Relaxed surfaces of ReO9Ca9 (P4/nmm)

Miller indices refer to the conventional cell with roughly a = 3.4 Å, c = 46.2 Å. A slab's termination, or an adsorbate's site, needn't be the most stable one. Unless it was free, the lattice is the bulk crystal's, which may come from another functional.

A (001) slab with Ca12O12 beyond the crystal's formula (30 Ca, 30 O and 2 Re atoms), relaxed in r2SCAN:
62
Lattice="3.36 0 0 0 3.36 0 0 0 87.8763" pbc="T T F"
Ca 2.52 2.52 7.546
O 0.84 0.84 7.571
Ca 0.84 0.84 9.925
O 2.52 2.52 9.916
O 0.84 0.84 12.338
Ca 2.52 2.52 12.334
Ca 0.84 0.84 14.743
O 2.52 2.52 14.743
O 0.84 0.84 17.152
Ca 2.52 2.52 17.151
Ca 0.84 0.84 19.559
O 2.52 2.52 19.56
O 0.84 0.84 21.968
Ca 2.52 2.52 21.967
Ca 0.84 0.84 24.375
O 2.52 2.52 24.377
O 0.84 0.84 26.785
Ca 2.52 2.52 26.784
Ca 0.84 0.84 29.191
O 2.52 2.52 29.192
O 0.84 0.84 31.6
Ca 2.52 2.52 31.599
Ca 0.84 0.84 34.007
O 2.52 2.52 34.008
O 0.84 0.84 36.416
Ca 2.52 2.52 36.415
Ca 0.84 0.84 38.817
O 2.52 2.52 38.819
O 0.84 0.84 41.2
Ca 2.52 2.52 41.249
Re 0.84 0.84 43.355
Re 2.52 2.52 44.521
Ca 0.84 0.84 46.628
O 2.52 2.52 46.677
O 0.84 0.84 49.057
Ca 2.52 2.52 49.06
Ca 0.84 0.84 51.461
O 2.52 2.52 51.46
O 0.84 0.84 53.868
Ca 2.52 2.52 53.869
Ca 0.84 0.84 56.277
O 2.52 2.52 56.276
O 0.84 0.84 58.684
Ca 2.52 2.52 58.685
Ca 0.84 0.84 61.093
O 2.52 2.52 61.092
O 0.84 0.84 63.5
Ca 2.52 2.52 63.501
Ca 0.84 0.84 65.909
O 2.52 2.52 65.908
O 0.84 0.84 68.316
Ca 2.52 2.52 68.317
Ca 0.84 0.84 70.725
O 2.52 2.52 70.724
O 0.84 0.84 73.133
Ca 2.52 2.52 73.133
Ca 0.84 0.84 75.542
O 2.52 2.52 75.538
O 0.84 0.84 77.961
Ca 2.52 2.52 77.951
Ca 0.84 0.84 80.33
O 2.52 2.52 80.306

A (001) slab with Ca14O14 beyond the crystal's formula (32 Ca, 32 O and 2 Re atoms), relaxed in r2SCAN:
66
Lattice="3.36 0 0 0 3.36 0 0 0 92.6953" pbc="T T F"
Ca 0.84 0.84 7.539
O 2.52 2.52 7.563
O 0.84 0.84 9.908
Ca 2.52 2.52 9.918
Ca 0.84 0.84 12.327
O 2.52 2.52 12.331
O 0.84 0.84 14.736
Ca 2.52 2.52 14.737
Ca 0.84 0.84 17.145
O 2.52 2.52 17.145
O 0.84 0.84 19.554
Ca 2.52 2.52 19.554
Ca 0.84 0.84 21.962
O 2.52 2.52 21.963
O 0.84 0.84 24.371
Ca 2.52 2.52 24.371
Ca 0.84 0.84 26.78
O 2.52 2.52 26.78
O 0.84 0.84 29.189
Ca 2.52 2.52 29.189
Ca 0.84 0.84 31.597
O 2.52 2.52 31.597
O 0.84 0.84 34.006
Ca 2.52 2.52 34.006
Ca 0.84 0.84 36.415
O 2.52 2.52 36.415
O 0.84 0.84 38.824
Ca 2.52 2.52 38.824
Ca 0.84 0.84 41.226
O 2.52 2.52 41.229
O 0.84 0.84 43.61
Ca 2.52 2.52 43.659
Re 0.84 0.84 45.765
Re 2.52 2.52 46.93
Ca 0.84 0.84 49.037
O 2.52 2.52 49.086
O 0.84 0.84 51.467
Ca 2.52 2.52 51.469
Ca 0.84 0.84 53.872
O 2.52 2.52 53.872
O 0.84 0.84 56.281
Ca 2.52 2.52 56.281
Ca 0.84 0.84 58.689
O 2.52 2.52 58.689
O 0.84 0.84 61.098
Ca 2.52 2.52 61.098
Ca 0.84 0.84 63.507
O 2.52 2.52 63.507
O 0.84 0.84 65.915
Ca 2.52 2.52 65.916
Ca 0.84 0.84 68.324
O 2.52 2.52 68.324
O 0.84 0.84 70.733
Ca 2.52 2.52 70.733
Ca 0.84 0.84 73.142
O 2.52 2.52 73.141
O 0.84 0.84 75.55
Ca 2.52 2.52 75.55
Ca 0.84 0.84 77.959
O 2.52 2.52 77.959
O 0.84 0.84 80.365
Ca 2.52 2.52 80.368
Ca 0.84 0.84 82.777
O 2.52 2.52 82.787
O 0.84 0.84 85.133
Ca 2.52 2.52 85.157

A (001) slab with Ca16O16 beyond the crystal's formula (34 Ca, 34 O and 2 Re atoms), relaxed in r2SCAN:
70
Lattice="3.36 0 0 0 3.36 0 0 0 97.505" pbc="T T F"
Ca 2.52 2.52 7.544
O 0.84 0.84 7.568
Ca 0.84 0.84 9.922
O 2.52 2.52 9.912
O 0.84 0.84 12.335
Ca 2.52 2.52 12.331
Ca 0.84 0.84 14.74
O 2.52 2.52 14.74
O 0.84 0.84 17.149
Ca 2.52 2.52 17.148
Ca 0.84 0.84 19.557
O 2.52 2.52 19.558
O 0.84 0.84 21.966
Ca 2.52 2.52 21.965
Ca 0.84 0.84 24.373
O 2.52 2.52 24.374
O 0.84 0.84 26.783
Ca 2.52 2.52 26.782
Ca 0.84 0.84 29.19
O 2.52 2.52 29.191
O 0.84 0.84 31.599
Ca 2.52 2.52 31.598
Ca 0.84 0.84 34.006
O 2.52 2.52 34.007
O 0.84 0.84 36.415
Ca 2.52 2.52 36.415
Ca 0.84 0.84 38.823
O 2.52 2.52 38.823
O 0.84 0.84 41.232
Ca 2.52 2.52 41.231
Ca 0.84 0.84 43.633
O 2.52 2.52 43.635
O 0.84 0.84 46.015
Ca 2.52 2.52 46.064
Re 0.84 0.84 48.17
Re 2.52 2.52 49.335
Ca 0.84 0.84 51.441
O 2.52 2.52 51.49
O 0.84 0.84 53.87
Ca 2.52 2.52 53.872
Ca 0.84 0.84 56.274
O 2.52 2.52 56.273
O 0.84 0.84 58.682
Ca 2.52 2.52 58.682
Ca 0.84 0.84 61.09
O 2.52 2.52 61.09
O 0.84 0.84 63.498
Ca 2.52 2.52 63.499
Ca 0.84 0.84 65.907
O 2.52 2.52 65.906
O 0.84 0.84 68.314
Ca 2.52 2.52 68.315
Ca 0.84 0.84 70.723
O 2.52 2.52 70.722
O 0.84 0.84 73.131
Ca 2.52 2.52 73.132
Ca 0.84 0.84 75.54
O 2.52 2.52 75.539
O 0.84 0.84 77.947
Ca 2.52 2.52 77.948
Ca 0.84 0.84 80.357
O 2.52 2.52 80.356
O 0.84 0.84 82.765
Ca 2.52 2.52 82.765
Ca 0.84 0.84 85.174
O 2.52 2.52 85.17
O 0.84 0.84 87.593
Ca 2.52 2.52 87.583
O 2.52 2.52 89.937
Ca 0.84 0.84 89.961

A (001) slab (18 Ca, 18 O and 2 Re atoms), relaxed in r2SCAN:
38
Lattice="3.36 0 0 0 3.36 0 0 0 58.9722" pbc="T T F"
Ca 2.52 2.52 7.538
O 0.84 0.84 7.563
Ca 0.84 0.84 9.917
O 2.52 2.52 9.908
O 0.84 0.84 12.33
Ca 2.52 2.52 12.326
Ca 0.84 0.84 14.736
O 2.52 2.52 14.736
O 0.84 0.84 17.145
Ca 2.52 2.52 17.144
Ca 0.84 0.84 19.553
O 2.52 2.52 19.554
O 0.84 0.84 21.963
Ca 2.52 2.52 21.962
Ca 0.84 0.84 24.365
O 2.52 2.52 24.368
O 0.84 0.84 26.748
Ca 2.52 2.52 26.797
Re 0.84 0.84 28.904
Re 2.52 2.52 30.068
Ca 0.84 0.84 32.175
O 2.52 2.52 32.224
O 0.84 0.84 34.604
Ca 2.52 2.52 34.607
Ca 0.84 0.84 37.01
O 2.52 2.52 37.009
O 0.84 0.84 39.418
Ca 2.52 2.52 39.419
Ca 0.84 0.84 41.828
O 2.52 2.52 41.827
O 0.84 0.84 44.237
Ca 2.52 2.52 44.237
Ca 0.84 0.84 46.646
O 2.52 2.52 46.642
O 0.84 0.84 49.065
Ca 2.52 2.52 49.055
Ca 0.84 0.84 51.434
O 2.52 2.52 51.409

A (001) slab with Ca18O18 beyond the crystal's formula (36 Ca, 36 O and 2 Re atoms), relaxed in r2SCAN:
74
Lattice="3.36 0 0 0 3.36 0 0 0 102.3646" pbc="T T F"
Ca 0.84 0.84 7.552
O 2.52 2.52 7.576
O 0.84 0.84 9.921
Ca 2.52 2.52 9.931
Ca 0.84 0.84 12.34
O 2.52 2.52 12.344
O 0.84 0.84 14.75
Ca 2.52 2.52 14.749
Ca 0.84 0.84 17.158
O 2.52 2.52 17.159
O 0.84 0.84 19.568
Ca 2.52 2.52 19.568
Ca 0.84 0.84 21.977
O 2.52 2.52 21.977
O 0.84 0.84 24.387
Ca 2.52 2.52 24.386
Ca 0.84 0.84 26.795
O 2.52 2.52 26.796
O 0.84 0.84 29.205
Ca 2.52 2.52 29.204
Ca 0.84 0.84 31.613
O 2.52 2.52 31.614
O 0.84 0.84 34.023
Ca 2.52 2.52 34.022
Ca 0.84 0.84 36.431
O 2.52 2.52 36.432
O 0.84 0.84 38.841
Ca 2.52 2.52 38.84
Ca 0.84 0.84 41.249
O 2.52 2.52 41.25
O 0.84 0.84 43.659
Ca 2.52 2.52 43.658
Ca 0.84 0.84 46.061
O 2.52 2.52 46.063
O 0.84 0.84 48.444
Ca 2.52 2.52 48.493
Re 0.84 0.84 50.6
Re 2.52 2.52 51.765
Ca 0.84 0.84 53.872
O 2.52 2.52 53.921
O 0.84 0.84 56.302
Ca 2.52 2.52 56.304
Ca 0.84 0.84 58.707
O 2.52 2.52 58.706
O 0.84 0.84 61.115
Ca 2.52 2.52 61.116
Ca 0.84 0.84 63.525
O 2.52 2.52 63.524
O 0.84 0.84 65.933
Ca 2.52 2.52 65.934
Ca 0.84 0.84 68.343
O 2.52 2.52 68.342
O 0.84 0.84 70.751
Ca 2.52 2.52 70.752
Ca 0.84 0.84 73.161
O 2.52 2.52 73.16
O 0.84 0.84 75.569
Ca 2.52 2.52 75.57
Ca 0.84 0.84 77.979
O 2.52 2.52 77.978
O 0.84 0.84 80.387
Ca 2.52 2.52 80.388
Ca 0.84 0.84 82.797
O 2.52 2.52 82.796
O 0.84 0.84 85.205
Ca 2.52 2.52 85.206
Ca 0.84 0.84 87.615
O 2.52 2.52 87.615
O 0.84 0.84 90.02
Ca 2.52 2.52 90.025
Ca 0.84 0.84 92.434
O 2.52 2.52 92.443
O 0.84 0.84 94.788
Ca 2.52 2.52 94.813

A (001) slab with Ca24O22 beyond the crystal's formula (60 Ca, 58 O and 4 Re atoms), relaxed in r2SCAN:
122
Lattice="3.36 0 0 0 6.72 0 0 0 87.8763" pbc="T T F"
Ca 2.52 2.61 7.432
Ca 2.52 5.79 7.431
O 0.84 4.2 7.561
Ca 0.84 0.84 9.946
O 2.52 2.522 9.88
Ca 0.84 4.2 9.916
O 2.52 5.878 9.881
O 0.84 0.84 12.315
Ca 2.52 2.525 12.328
O 0.84 4.2 12.324
Ca 2.52 5.875 12.328
Ca 0.84 0.84 14.739
O 2.52 2.52 14.723
Ca 0.84 4.2 14.741
O 2.52 5.88 14.723
O 0.84 0.84 17.133
Ca 2.52 2.52 17.149
O 0.84 4.2 17.134
Ca 2.52 5.88 17.149
O 2.52 2.52 19.542
O 2.52 5.88 19.542
Ca 0.84 0.84 19.558
Ca 0.84 4.2 19.558
O 0.84 0.84 21.951
Ca 2.52 2.52 21.968
O 0.84 4.2 21.951
Ca 2.52 5.88 21.968
Ca 0.84 0.84 24.377
O 2.52 2.52 24.36
Ca 0.84 4.2 24.377
O 2.52 5.88 24.36
O 0.84 0.84 26.77
Ca 2.52 2.52 26.786
O 0.84 4.2 26.77
Ca 2.52 5.88 26.786
Ca 0.84 0.84 29.196
O 2.52 2.52 29.179
Ca 0.84 4.2 29.196
O 2.52 5.88 29.179
O 0.84 0.84 31.588
Ca 2.52 2.52 31.605
O 0.84 4.2 31.588
Ca 2.52 5.88 31.605
Ca 0.84 0.84 34.014
O 2.52 2.52 33.997
Ca 0.84 4.2 34.014
O 2.52 5.88 33.997
O 0.84 0.84 36.407
Ca 2.52 2.52 36.423
O 0.84 4.2 36.407
Ca 2.52 5.88 36.423
Ca 0.84 0.84 38.826
O 2.52 2.52 38.811
Ca 0.84 4.2 38.826
O 2.52 5.88 38.811
O 0.84 0.84 41.193
O 0.84 4.2 41.193
Ca 2.52 2.52 41.256
Ca 2.52 5.88 41.255
Re 0.84 0.84 43.354
Re 0.84 4.2 43.354
Re 2.52 2.52 44.522
Re 2.52 5.88 44.522
Ca 0.84 0.84 46.621
Ca 0.84 4.2 46.621
O 2.52 2.52 46.683
O 2.52 5.88 46.683
O 0.84 0.84 49.065
Ca 2.52 2.52 49.05
O 0.84 4.2 49.065
Ca 2.52 5.88 49.05
Ca 0.84 0.84 51.453
O 2.52 2.52 51.469
Ca 0.84 4.2 51.453
O 2.52 5.88 51.469
O 0.84 0.84 53.879
Ca 2.52 2.52 53.862
O 0.84 4.2 53.879
Ca 2.52 5.88 53.862
Ca 0.84 0.84 56.271
O 2.52 2.52 56.288
Ca 0.84 4.2 56.271
O 2.52 5.88 56.288
O 0.84 0.84 58.697
Ca 2.52 2.52 58.68
O 0.84 4.2 58.697
Ca 2.52 5.88 58.68
Ca 0.84 0.84 61.09
O 2.52 2.52 61.107
Ca 0.84 4.2 61.09
O 2.52 5.88 61.107
O 0.84 0.84 63.516
Ca 2.52 2.52 63.499
O 0.84 4.2 63.516
Ca 2.52 5.88 63.499
Ca 0.84 0.84 65.909
O 2.52 2.52 65.925
Ca 0.84 4.2 65.909
O 2.52 5.88 65.925
O 0.84 0.84 68.334
Ca 2.52 2.52 68.318
O 0.84 4.2 68.334
Ca 2.52 5.88 68.318
Ca 0.84 0.84 70.727
O 2.52 2.52 70.743
Ca 0.84 4.2 70.727
O 2.52 5.88 70.742
Ca 2.52 2.52 73.137
Ca 2.52 5.88 73.136
O 0.84 0.84 73.153
O 0.84 4.2 73.153
Ca 0.84 0.835 75.548
Ca 0.84 4.205 75.548
O 2.52 2.52 75.561
O 2.52 5.88 75.553
Ca 2.52 2.52 77.931
O 0.84 0.838 77.997
O 0.84 4.202 77.996
Ca 2.52 5.88 77.961
O 2.52 5.88 80.316
Ca 0.84 0.75 80.444
Ca 0.84 4.29 80.445
